Relaxed structures: Fm-3m CaS(100) on Fm-3m ThO2(111)

5 cells of CaS(100) on 6 of ThO2(111), with [011] along [10-1]; the film is strained by +2.2% and −1.7% in the plane and +0.1% along its normal. The learned potential PET-MAD placed the film on the substrate, for up to three pairs of terminations. DFT then relaxed up to 6 Å on each side of the interface, with the rest of the substrate held and the rest of the film rigid, and the same atoms of each slab alone.

The interface (35 Ca, 72 O, 35 S and 36 Th atoms), relaxed in r2SCAN+rVV10:
178
Lattice="3.9524 0 0 0 20.5375 0 0 0 50.4" pbc="T T F"
O 3.948 0.001 6.626
O 1.972 3.424 6.626
O 3.948 6.847 6.626
O 1.972 10.27 6.626
O 3.948 13.693 6.626
O 1.972 17.116 6.626
Th 1.973 1.14 7.361
Th 3.95 4.563 7.361
Th 1.973 7.986 7.361
Th 3.95 11.409 7.361
Th 1.973 14.832 7.361
Th 3.95 18.255 7.361
O 3.951 2.284 8.202
O 1.975 5.707 8.202
O 3.951 9.13 8.202
O 1.975 12.553 8.202
O 3.951 15.976 8.202
O 1.975 19.399 8.202
O 1.976 1.141 9.713
O 0 4.563 9.713
O 1.976 7.986 9.713
O 0 11.409 9.713
O 1.976 14.832 9.713
O 0 18.255 9.713
Th 3.95 2.282 10.53
Th 1.974 5.705 10.53
Th 3.95 9.128 10.53
Th 1.974 12.55 10.53
Th 3.95 15.973 10.53
Th 1.974 19.396 10.53
O 0 0 11.347
O 1.976 3.423 11.347
O 0 6.846 11.347
O 1.976 10.269 11.347
O 0 13.692 11.347
O 1.976 17.115 11.347
O 0 2.282 12.961
O 1.976 5.705 12.961
O 0 9.128 12.961
O 1.976 12.551 12.961
O 0 15.974 12.961
O 1.976 19.396 12.961
Th 0 0 13.767
Th 1.976 3.423 13.767
Th 0 6.846 13.767
Th 1.976 10.269 13.767
Th 0 13.692 13.767
Th 1.976 17.115 13.767
O 1.976 1.141 14.574
O 0 4.564 14.574
O 1.976 7.987 14.574
O 0 11.41 14.574
O 1.976 14.833 14.574
O 0 18.256 14.574
O 0 0 16.188
O 1.976 3.423 16.188
O 0 6.846 16.188
O 1.976 10.269 16.188
O 0 13.692 16.188
O 1.976 17.115 16.188
Th 1.976 1.141 16.995
Th 0 4.564 16.995
Th 1.976 7.987 16.995
Th 0 11.41 16.995
Th 1.976 14.833 16.995
Th 0 18.256 16.995
O 0 2.282 17.802
O 1.976 5.705 17.802
O 0 9.128 17.802
O 1.976 12.551 17.802
O 0 15.974 17.802
O 1.976 19.396 17.802
O 1.974 1.165 19.372
O 3.948 4.608 19.415
O 1.974 14.794 19.43
O 0.009 18.234 19.383
O 1.976 8.008 19.474
O 3.951 11.381 19.47
Th 3.946 2.295 20.164
Th 1.974 5.719 20.245
Th 0.011 15.951 20.226
Th 1.982 19.383 20.156
Th 0.002 9.138 20.301
Th 1.967 12.552 20.291
O 0.001 0.015 20.93
O 1.967 3.446 21.005
O 2.001 17.1 20.995
O 3.948 6.844 21.133
O 3.93 13.66 21.09
O 1.984 10.277 21.173
O 3.947 2.281 22.498
O 1.961 19.409 22.455
O 0.079 15.948 22.578
O 1.953 5.659 22.67
O 0.039 9.116 22.747
O 1.921 12.64 22.741
Th 0.032 0.006 23.259
Th 1.918 3.318 23.366
Th 1.958 17.207 23.371
Th 0.049 6.736 23.524
Th 0.012 13.768 23.531
Th 1.926 10.245 23.571
O 2.046 1.065 23.97
O 3.884 18.345 23.962
O 3.793 4.35 24.264
O 2.159 7.895 24.338
O 3.743 11.488 24.347
O 2.206 15.099 24.35
S 0.938 1.662 26.735
Ca 3.117 3.803 26.732
S 0.982 5.859 26.717
S 1.029 9.846 26.709
S 0.864 13.823 26.726
Ca 2.848 15.832 26.707
S 1.077 17.988 26.722
Ca 2.855 7.85 26.76
Ca 3.03 11.812 26.751
Ca 2.915 20.102 26.855
Ca 0.982 17.998 29.542
Ca 0.978 1.654 29.552
S 2.959 3.714 29.552
Ca 0.982 5.766 29.563
S 2.957 7.805 29.579
Ca 0.982 9.837 29.578
S 2.946 11.863 29.577
Ca 0.956 13.904 29.564
S 2.943 15.948 29.552
S 2.957 20.098 29.579
S 0.976 1.617 32.397
Ca 2.952 3.67 32.397
S 0.976 5.724 32.397
Ca 2.952 7.778 32.397
S 0.976 9.832 32.397
Ca 2.952 11.885 32.397
S 0.976 13.939 32.397
Ca 2.952 15.993 32.397
S 0.976 18.047 32.397
Ca 2.952 20.1 32.397
Ca 0.976 1.617 35.243
S 2.952 3.67 35.243
Ca 0.976 5.724 35.243
S 2.952 7.778 35.243
Ca 0.976 9.832 35.243
S 2.952 11.885 35.243
Ca 0.976 13.939 35.243
S 2.952 15.993 35.243
Ca 0.976 18.047 35.243
S 2.952 20.1 35.243
S 0.976 1.617 38.088
Ca 2.952 3.67 38.088
S 0.976 5.724 38.088
Ca 2.952 7.778 38.088
S 0.976 9.832 38.088
Ca 2.952 11.885 38.088
S 0.976 13.939 38.088
Ca 2.952 15.993 38.088
S 0.976 18.047 38.088
Ca 2.952 20.1 38.088
Ca 0.978 1.616 40.943
S 2.953 3.67 40.907
Ca 0.978 5.723 40.943
S 2.953 7.777 40.907
Ca 0.978 9.831 40.943
S 2.953 11.885 40.907
Ca 0.978 13.938 40.943
S 2.953 15.992 40.907
Ca 0.978 18.046 40.943
S 2.953 20.1 40.907
Ca 2.956 3.667 43.696
Ca 2.956 7.775 43.696
Ca 2.956 11.883 43.696
Ca 2.956 15.99 43.696
Ca 2.956 20.098 43.696
S 0.979 1.615 43.779
S 0.979 5.722 43.779
S 0.979 9.83 43.779
S 0.979 13.937 43.779
S 0.979 18.045 43.779

The strained slab of Fm-3m CaS(100) alone (35 Ca and 35 S atoms), relaxed in r2SCAN+rVV10:
70
Lattice="3.9524 0 0 0 20.5375 0 0 0 30.24" pbc="T T F"
S 0.972 1.616 6.582
S 0.972 5.723 6.582
S 0.972 9.831 6.582
S 0.972 13.938 6.582
S 0.972 18.046 6.582
Ca 2.948 3.67 6.676
Ca 2.948 7.777 6.676
Ca 2.948 11.885 6.676
Ca 2.948 15.992 6.676
Ca 2.948 20.099 6.676
Ca 0.971 1.617 9.427
S 2.947 3.671 9.449
Ca 0.971 5.724 9.427
S 2.947 7.778 9.449
Ca 0.971 9.832 9.427
S 2.947 11.886 9.449
Ca 0.971 13.939 9.427
S 2.947 15.993 9.449
Ca 0.971 18.047 9.427
S 2.947 20.101 9.449
S 0.971 1.618 12.274
Ca 2.947 3.672 12.274
S 0.971 5.725 12.274
Ca 2.947 7.779 12.274
S 0.971 9.833 12.274
Ca 2.947 11.887 12.274
S 0.971 13.94 12.274
Ca 2.947 15.994 12.274
S 0.971 18.048 12.274
Ca 2.947 20.102 12.274
Ca 0.971 1.618 15.12
S 2.947 3.672 15.12
Ca 0.971 5.725 15.12
S 2.947 7.779 15.12
Ca 0.971 9.833 15.12
S 2.947 11.887 15.12
Ca 0.971 13.94 15.12
S 2.947 15.994 15.12
Ca 0.971 18.048 15.12
S 2.947 20.102 15.12
S 0.971 1.618 17.966
Ca 2.947 3.672 17.966
S 0.971 5.725 17.966
Ca 2.947 7.779 17.966
S 0.971 9.833 17.966
Ca 2.947 11.887 17.966
S 0.971 13.94 17.966
Ca 2.947 15.994 17.966
S 0.971 18.048 17.966
Ca 2.947 20.102 17.966
Ca 0.973 1.617 20.82
S 2.948 3.671 20.785
Ca 0.973 5.725 20.82
S 2.948 7.778 20.785
Ca 0.973 9.832 20.82
S 2.948 11.886 20.785
Ca 0.973 13.94 20.82
S 2.948 15.993 20.785
Ca 0.973 18.047 20.82
S 2.948 20.101 20.785
Ca 2.951 3.669 23.574
Ca 2.951 7.776 23.574
Ca 2.951 11.884 23.574
Ca 2.951 15.991 23.574
Ca 2.951 20.099 23.574
S 0.974 1.616 23.656
S 0.974 5.723 23.656
S 0.974 9.831 23.656
S 0.974 13.938 23.656
S 0.974 18.046 23.656
